Relaxed point defects in ScGe2 (Cmcm)

Each is one defect in a periodic cell, named by the atoms that it adds and removes. Nearby atoms may have rearranged, and its site needn't be the most stable one. Unless it was free, the lattice is the bulk crystal's, which may come from another functional.

As in place of one Sc atom (AsGe36Sc17), relaxed in r2SCAN:
54
Lattice="-5.7929 -7.5494 0 0 -15.0988 0 0 0 11.359" pbc="T T T"
As -5.319 -20.422 0.949
Ge -3.634 -18.619 0.948
Ge -1.903 -15.882 0.948
Sc -3.871 -13.548 0.948
Ge -2.033 -11.314 0.948
Ge -3.874 -8.615 0.948
Ge -0.009 -8.342 0.948
Sc -1.986 -5.988 0.948
Ge -0.003 -3.812 0.948
Ge -1.873 -14.258 2.821
Sc -1.915 -9.119 2.848
Ge -3.918 -6.893 2.809
Ge -0.021 -6.676 2.842
Ge -5.775 -18.736 2.945
Sc -3.858 -16.586 2.861
Ge -3.88 -11.345 2.867
Ge -1.93 -3.771 2.869
Sc -0.038 -1.589 2.872
Sc -5.774 -21.127 4.747
Ge -3.865 -18.925 4.727
Ge -1.949 -15.924 4.741
Sc -3.868 -13.561 4.74
Ge -1.936 -11.383 4.732
Ge -0.012 -8.355 4.738
Sc -1.978 -6.012 4.705
Ge -5.789 -11.357 4.782
Ge -3.86 -8.478 4.76
Ge -5.783 -18.874 6.628
Sc -3.884 -16.674 6.628
Ge -1.943 -14.253 6.628
Ge -3.897 -11.343 6.628
Sc -1.904 -9.148 6.628
Ge -3.856 -6.761 6.628
Ge -0.032 -6.67 6.628
Ge -1.926 -3.784 6.628
Sc -0.029 -1.572 6.628
Sc -5.774 -21.127 8.508
Ge -3.865 -18.925 8.528
Ge -1.949 -15.923 8.515
Sc -3.868 -13.561 8.516
Ge -5.789 -11.358 8.473
Ge -1.936 -11.383 8.523
Ge -3.86 -8.478 8.495
Ge -0.012 -8.356 8.517
Sc -1.978 -6.012 8.55
Ge -5.776 -18.736 10.311
Sc -3.858 -16.586 10.395
Ge -1.873 -14.257 10.435
Ge -3.88 -11.345 10.389
Sc -1.915 -9.119 10.407
Ge -3.918 -6.893 10.446
Ge -0.021 -6.676 10.413
Ge -1.93 -3.771 10.387
Sc -0.038 -1.589 10.384

As in place of one Ge atom (AsGe35Sc18), relaxed in r2SCAN:
54
Lattice="-5.7929 -7.5494 0 0 -15.0988 0 0 0 11.359" pbc="T T T"
Ge -3.87 -18.914 0.947
Ge -1.934 -15.963 0.947
Sc 0 -13.571 0.947
Sc -3.871 -13.54 0.947
Ge -1.923 -11.365 0.947
Ge -3.859 -8.413 0.947
As 0 -8.32 0.947
Sc -1.922 -5.99 0.947
Ge 0 -3.784 0.947
Sc -3.892 -16.653 2.82
Ge -1.939 -14.275 2.836
Ge -3.851 -11.292 2.841
Ge 0 -11.321 2.842
Sc -1.901 -9.104 2.82
Ge -3.854 -6.725 2.836
Ge -1.942 -3.743 2.841
Sc 0 -1.563 2.844
Ge 0 -6.573 2.871
Ge -3.869 -18.897 4.73
Ge -1.937 -15.956 4.729
Sc 0 -13.553 4.724
Sc -3.841 -13.549 4.747
Ge -1.924 -11.348 4.73
Ge -3.856 -8.406 4.729
Ge 0 -8.374 4.716
Sc -1.952 -6 4.747
Ge 0 -3.813 4.726
Sc -3.869 -16.653 6.626
Ge -1.921 -14.273 6.626
Ge -3.863 -11.306 6.626
Ge 0 -11.301 6.626
Sc -1.924 -9.103 6.626
Ge -3.871 -6.724 6.626
Ge 0 -6.725 6.626
Ge -1.93 -3.757 6.626
Sc 0 -1.565 6.626
Ge -3.869 -18.897 8.522
Ge -1.937 -15.956 8.523
Sc 0 -13.553 8.529
Sc -3.841 -13.549 8.505
Ge -1.924 -11.348 8.522
Ge -3.856 -8.406 8.523
Ge 0 -8.374 8.536
Sc -1.952 -6 8.505
Ge 0 -3.813 8.526
Sc -3.892 -16.653 10.432
Ge -1.939 -14.275 10.416
Ge -3.851 -11.292 10.411
Ge 0 -11.321 10.41
Sc -1.901 -9.104 10.432
Ge -3.854 -6.725 10.416
Ge 0 -6.573 10.381
Ge -1.942 -3.743 10.411
Sc 0 -1.563 10.408
